Relaxed structures from a DFT study of Cu (Fm-3m); under a constant hydrostatic pressure of 4 GPa, in tension along [100]

They can include metastable forms, forms that only their symmetry keeps from distorting, and reference structures, such as a clean host or a free molecule. Many lattices were held, and may come from another functional.

The crystal (Cu), relaxed in r2SCAN with its tensile strain held at 1% and its other strains free, under a hydrostatic pressure of 4 GPa:
{"group": "I4/mmm", "cell": {"a": 2.497, "c": 3.581}, "sites": [["Cu", "2a", 0, 0, 0]]}

The crystal (Cu), relaxed in r2SCAN with its tensile strain held at 2.5% and its other strains free, under a hydrostatic pressure of 4 GPa:
{"group": "I4/mmm", "cell": {"a": 2.483, "c": 3.635}, "sites": [["Cu", "2a", 0, 0, 0]]}

The crystal (Cu), relaxed in r2SCAN with its tensile strain held at 5% and its other strains free, under a hydrostatic pressure of 4 GPa:
{"group": "I4/mmm", "cell": {"a": 2.461, "c": 3.723}, "sites": [["Cu", "2a", 0, 0, 0]]}

The crystal (Cu), relaxed in r2SCAN with its tensile strain held at 7.5% and its other strains free, under a hydrostatic pressure of 4 GPa:
{"group": "I4/mmm", "cell": {"a": 2.441, "c": 3.812}, "sites": [["Cu", "2a", 0, 0, 0]]}

The crystal (Cu), relaxed in r2SCAN with its tensile strain held at 10% and its other strains free, under a hydrostatic pressure of 4 GPa:
{"group": "I4/mmm", "cell": {"a": 2.424, "c": 3.901}, "sites": [["Cu", "2a", 0, 0, 0]]}

The crystal (Cu), relaxed in r2SCAN with its tensile strain held at 12.5% and its other strains free, under a hydrostatic pressure of 4 GPa:
{"group": "I4/mmm", "cell": {"a": 2.41, "c": 3.989}, "sites": [["Cu", "2a", 0, 0, 0]]}

The crystal (Cu), relaxed in r2SCAN with its tensile strain held at 15% and its other strains free, under a hydrostatic pressure of 4 GPa:
{"group": "I4/mmm", "cell": {"a": 2.398, "c": 4.078}, "sites": [["Cu", "2a", 0, 0, 0]]}

The crystal (Cu), relaxed in r2SCAN with its tensile strain held at 17.5% and its other strains free, under a hydrostatic pressure of 4 GPa:
{"group": "I4/mmm", "cell": {"a": 2.388, "c": 4.167}, "sites": [["Cu", "2a", 0, 0, 0]]}

The crystal (Cu), relaxed in r2SCAN with its tensile strain held at 20% and its other strains free, under a hydrostatic pressure of 4 GPa:
{"group": "I4/mmm", "cell": {"a": 2.379, "c": 4.255}, "sites": [["Cu", "2a", 0, 0, 0]]}

The crystal (Cu), relaxed in r2SCAN with its tensile strain held at 22.5% and its other strains free, under a hydrostatic pressure of 4 GPa:
{"group": "I4/mmm", "cell": {"a": 2.371, "c": 4.344}, "sites": [["Cu", "2a", 0, 0, 0]]}

The crystal (Cu), relaxed in r2SCAN with its tensile strain held at 25% and its other strains free, under a hydrostatic pressure of 4 GPa:
{"group": "I4/mmm", "cell": {"a": 2.364, "c": 4.433}, "sites": [["Cu", "2a", 0, 0, 0]]}

The crystal (Cu), relaxed in r2SCAN with its tensile strain held at 27.5% and its other strains free, under a hydrostatic pressure of 4 GPa:
{"group": "I4/mmm", "cell": {"a": 2.358, "c": 4.521}, "sites": [["Cu", "2a", 0, 0, 0]]}

The crystal (Cu), relaxed in r2SCAN with its tensile strain held at 30% and its other strains free, under a hydrostatic pressure of 4 GPa:
{"group": "I4/mmm", "cell": {"a": 2.353, "c": 4.61}, "sites": [["Cu", "2a", 0, 0, 0]]}

The crystal (Cu), relaxed in r2SCAN with its tensile strain held at 32.5% and its other strains free, under a hydrostatic pressure of 4 GPa:
{"group": "I4/mmm", "cell": {"a": 2.348, "c": 4.698}, "sites": [["Cu", "2a", 0, 0, 0]]}

The crystal (Cu), relaxed in r2SCAN with its tensile strain held at 35% and its other strains free, under a hydrostatic pressure of 4 GPa:
{"group": "I4/mmm", "cell": {"a": 2.345, "c": 4.787}, "sites": [["Cu", "2a", 0, 0, 0]]}

The crystal (Cu), relaxed in r2SCAN with its tensile strain held at 40% and its other strains free, under a hydrostatic pressure of 4 GPa:
{"group": "I4/mmm", "cell": {"a": 2.338, "c": 4.964}, "sites": [["Cu", "2a", 0, 0, 0]]}

The crystal (Cu), relaxed in r2SCAN with its tensile strain held at 42.5% and its other strains free, under a hydrostatic pressure of 4 GPa:
{"group": "I4/mmm", "cell": {"a": 2.335, "c": 5.053}, "sites": [["Cu", "2a", 0, 0, 0]]}

The crystal (Cu), relaxed in r2SCAN with its tensile strain held at 45% and its other strains free, under a hydrostatic pressure of 4 GPa:
{"group": "I4/mmm", "cell": {"a": 2.332, "c": 5.142}, "sites": [["Cu", "2a", 0, 0, 0]]}

The crystal (Cu), relaxed in r2SCAN with its tensile strain held at 37.5% and its other strains free, under a hydrostatic pressure of 4 GPa:
{"group": "I4/mmm", "cell": {"a": 2.341, "c": 4.876}, "sites": [["Cu", "2a", 0, 0, 0]]}

The crystal (Cu), relaxed in PBEsol with its tensile strain held at 1% and its other strains free, under a hydrostatic pressure of 4 GPa:
{"group": "I4/mmm", "cell": {"a": 2.491, "c": 3.572}, "sites": [["Cu", "2a", 0, 0, 0]]}

The crystal (Cu), relaxed in PBEsol with its tensile strain held at 2.5% and its other strains free, under a hydrostatic pressure of 4 GPa:
{"group": "I4/mmm", "cell": {"a": 2.476, "c": 3.625}, "sites": [["Cu", "2a", 0, 0, 0]]}

The crystal (Cu), relaxed in PBEsol with its tensile strain held at 5% and its other strains free, under a hydrostatic pressure of 4 GPa:
{"group": "I4/mmm", "cell": {"a": 2.455, "c": 3.713}, "sites": [["Cu", "2a", 0, 0, 0]]}

The crystal (Cu), relaxed in PBEsol with its tensile strain held at 7.5% and its other strains free, under a hydrostatic pressure of 4 GPa:
{"group": "I4/mmm", "cell": {"a": 2.435, "c": 3.802}, "sites": [["Cu", "2a", 0, 0, 0]]}

The crystal (Cu), relaxed in PBEsol with its tensile strain held at 10% and its other strains free, under a hydrostatic pressure of 4 GPa:
{"group": "I4/mmm", "cell": {"a": 2.419, "c": 3.89}, "sites": [["Cu", "2a", 0, 0, 0]]}

The crystal (Cu), relaxed in PBEsol with its tensile strain held at 12.5% and its other strains free, under a hydrostatic pressure of 4 GPa:
{"group": "I4/mmm", "cell": {"a": 2.404, "c": 3.978}, "sites": [["Cu", "2a", 0, 0, 0]]}

The crystal (Cu), relaxed in PBEsol with its tensile strain held at 15% and its other strains free, under a hydrostatic pressure of 4 GPa:
{"group": "I4/mmm", "cell": {"a": 2.393, "c": 4.067}, "sites": [["Cu", "2a", 0, 0, 0]]}

The crystal (Cu), relaxed in PBEsol with its tensile strain held at 17.5% and its other strains free, under a hydrostatic pressure of 4 GPa:
{"group": "I4/mmm", "cell": {"a": 2.382, "c": 4.155}, "sites": [["Cu", "2a", 0, 0, 0]]}

The crystal (Cu), relaxed in PBEsol with its tensile strain held at 20% and its other strains free, under a hydrostatic pressure of 4 GPa:
{"group": "I4/mmm", "cell": {"a": 2.373, "c": 4.244}, "sites": [["Cu", "2a", 0, 0, 0]]}

The crystal (Cu), relaxed in PBEsol with its tensile strain held at 22.5% and its other strains free, under a hydrostatic pressure of 4 GPa:
{"group": "I4/mmm", "cell": {"a": 2.365, "c": 4.332}, "sites": [["Cu", "2a", 0, 0, 0]]}

The crystal (Cu), relaxed in PBEsol with its tensile strain held at 25% and its other strains free, under a hydrostatic pressure of 4 GPa:
{"group": "I4/mmm", "cell": {"a": 2.359, "c": 4.42}, "sites": [["Cu", "2a", 0, 0, 0]]}

The crystal (Cu), relaxed in PBEsol with its tensile strain held at 27.5% and its other strains free, under a hydrostatic pressure of 4 GPa:
{"group": "I4/mmm", "cell": {"a": 2.352, "c": 4.509}, "sites": [["Cu", "2a", 0, 0, 0]]}

The crystal (Cu), relaxed in PBEsol with its tensile strain held at 30% and its other strains free, under a hydrostatic pressure of 4 GPa:
{"group": "I4/mmm", "cell": {"a": 2.348, "c": 4.597}, "sites": [["Cu", "2a", 0, 0, 0]]}

The crystal (Cu), relaxed in PBEsol with its tensile strain held at 32.5% and its other strains free, under a hydrostatic pressure of 4 GPa:
{"group": "I4/mmm", "cell": {"a": 2.343, "c": 4.686}, "sites": [["Cu", "2a", 0, 0, 0]]}

The crystal (Cu), relaxed in PBEsol with its tensile strain held at 35% and its other strains free, under a hydrostatic pressure of 4 GPa:
{"group": "I4/mmm", "cell": {"a": 2.339, "c": 4.774}, "sites": [["Cu", "2a", 0, 0, 0]]}

The crystal (Cu), relaxed in PBEsol with its tensile strain held at 37.5% and its other strains free, under a hydrostatic pressure of 4 GPa:
{"group": "I4/mmm", "cell": {"a": 2.335, "c": 4.862}, "sites": [["Cu", "2a", 0, 0, 0]]}

The crystal (Cu), relaxed in PBEsol with its tensile strain held at 42.5% and its other strains free, under a hydrostatic pressure of 4 GPa:
{"group": "I4/mmm", "cell": {"a": 2.328, "c": 5.039}, "sites": [["Cu", "2a", 0, 0, 0]]}

The crystal (Cu), relaxed in PBEsol with its tensile strain held at 45% and its other strains free, under a hydrostatic pressure of 4 GPa:
{"group": "I4/mmm", "cell": {"a": 2.326, "c": 5.128}, "sites": [["Cu", "2a", 0, 0, 0]]}

The crystal (Cu), relaxed in PBEsol with its tensile strain held at 47.5% and its other strains free, under a hydrostatic pressure of 4 GPa:
{"group": "I4/mmm", "cell": {"a": 2.323, "c": 5.216}, "sites": [["Cu", "2a", 0, 0, 0]]}

The crystal (Cu), relaxed in PBEsol with its tensile strain held at 40% and its other strains free, under a hydrostatic pressure of 4 GPa:
{"group": "I4/mmm", "cell": {"a": 2.332, "c": 4.951}, "sites": [["Cu", "2a", 0, 0, 0]]}

The crystal (Cu), relaxed in RPBE with its tensile strain held at 1% and its other strains free, under a hydrostatic pressure of 4 GPa:
{"group": "I4/mmm", "cell": {"a": 2.561, "c": 3.673}, "sites": [["Cu", "2a", 0, 0, 0]]}

The crystal (Cu), relaxed in RPBE with its tensile strain held at 2.5% and its other strains free, under a hydrostatic pressure of 4 GPa:
{"group": "I4/mmm", "cell": {"a": 2.546, "c": 3.727}, "sites": [["Cu", "2a", 0, 0, 0]]}

The crystal (Cu), relaxed in RPBE with its tensile strain held at 5% and its other strains free, under a hydrostatic pressure of 4 GPa:
{"group": "I4/mmm", "cell": {"a": 2.524, "c": 3.818}, "sites": [["Cu", "2a", 0, 0, 0]]}

The crystal (Cu), relaxed in RPBE with its tensile strain held at 7.5% and its other strains free, under a hydrostatic pressure of 4 GPa:
{"group": "I4/mmm", "cell": {"a": 2.505, "c": 3.909}, "sites": [["Cu", "2a", 0, 0, 0]]}

The crystal (Cu), relaxed in RPBE with its tensile strain held at 10% and its other strains free, under a hydrostatic pressure of 4 GPa:
{"group": "I4/mmm", "cell": {"a": 2.489, "c": 4.0}, "sites": [["Cu", "2a", 0, 0, 0]]}

The crystal (Cu), relaxed in RPBE with its tensile strain held at 12.5% and its other strains free, under a hydrostatic pressure of 4 GPa:
{"group": "I4/mmm", "cell": {"a": 2.474, "c": 4.091}, "sites": [["Cu", "2a", 0, 0, 0]]}

The crystal (Cu), relaxed in RPBE with its tensile strain held at 15% and its other strains free, under a hydrostatic pressure of 4 GPa:
{"group": "I4/mmm", "cell": {"a": 2.462, "c": 4.182}, "sites": [["Cu", "2a", 0, 0, 0]]}

The crystal (Cu), relaxed in RPBE with its tensile strain held at 17.5% and its other strains free, under a hydrostatic pressure of 4 GPa:
{"group": "I4/mmm", "cell": {"a": 2.452, "c": 4.273}, "sites": [["Cu", "2a", 0, 0, 0]]}

The crystal (Cu), relaxed in RPBE with its tensile strain held at 20% and its other strains free, under a hydrostatic pressure of 4 GPa:
{"group": "I4/mmm", "cell": {"a": 2.443, "c": 4.364}, "sites": [["Cu", "2a", 0, 0, 0]]}

The crystal (Cu), relaxed in RPBE with its tensile strain held at 22.5% and its other strains free, under a hydrostatic pressure of 4 GPa:
{"group": "I4/mmm", "cell": {"a": 2.435, "c": 4.455}, "sites": [["Cu", "2a", 0, 0, 0]]}

The crystal (Cu), relaxed in RPBE with its tensile strain held at 25% and its other strains free, under a hydrostatic pressure of 4 GPa:
{"group": "I4/mmm", "cell": {"a": 2.429, "c": 4.545}, "sites": [["Cu", "2a", 0, 0, 0]]}

The crystal (Cu), relaxed in RPBE with its tensile strain held at 27.5% and its other strains free, under a hydrostatic pressure of 4 GPa:
{"group": "I4/mmm", "cell": {"a": 2.423, "c": 4.636}, "sites": [["Cu", "2a", 0, 0, 0]]}

The crystal (Cu), relaxed in RPBE with its tensile strain held at 30% and its other strains free, under a hydrostatic pressure of 4 GPa:
{"group": "I4/mmm", "cell": {"a": 2.418, "c": 4.727}, "sites": [["Cu", "2a", 0, 0, 0]]}

The crystal (Cu), relaxed in RPBE with its tensile strain held at 32.5% and its other strains free, under a hydrostatic pressure of 4 GPa:
{"group": "I4/mmm", "cell": {"a": 2.414, "c": 4.818}, "sites": [["Cu", "2a", 0, 0, 0]]}

The crystal (Cu), relaxed in RPBE with its tensile strain held at 35% and its other strains free, under a hydrostatic pressure of 4 GPa:
{"group": "I4/mmm", "cell": {"a": 2.41, "c": 4.909}, "sites": [["Cu", "2a", 0, 0, 0]]}

The crystal (Cu), relaxed in RPBE with its tensile strain held at 40% and its other strains free, under a hydrostatic pressure of 4 GPa:
{"group": "I4/mmm", "cell": {"a": 2.403, "c": 5.091}, "sites": [["Cu", "2a", 0, 0, 0]]}

The crystal (Cu), relaxed in RPBE with its tensile strain held at 42.5% and its other strains free, under a hydrostatic pressure of 4 GPa:
{"group": "I4/mmm", "cell": {"a": 2.4, "c": 5.182}, "sites": [["Cu", "2a", 0, 0, 0]]}

The crystal (Cu), relaxed in RPBE with its tensile strain held at 45% and its other strains free, under a hydrostatic pressure of 4 GPa:
{"group": "I4/mmm", "cell": {"a": 2.397, "c": 5.273}, "sites": [["Cu", "2a", 0, 0, 0]]}

The crystal (Cu), relaxed in RPBE with its tensile strain held at 37.5% and its other strains free, under a hydrostatic pressure of 4 GPa:
{"group": "I4/mmm", "cell": {"a": 2.406, "c": 5.0}, "sites": [["Cu", "2a", 0, 0, 0]]}
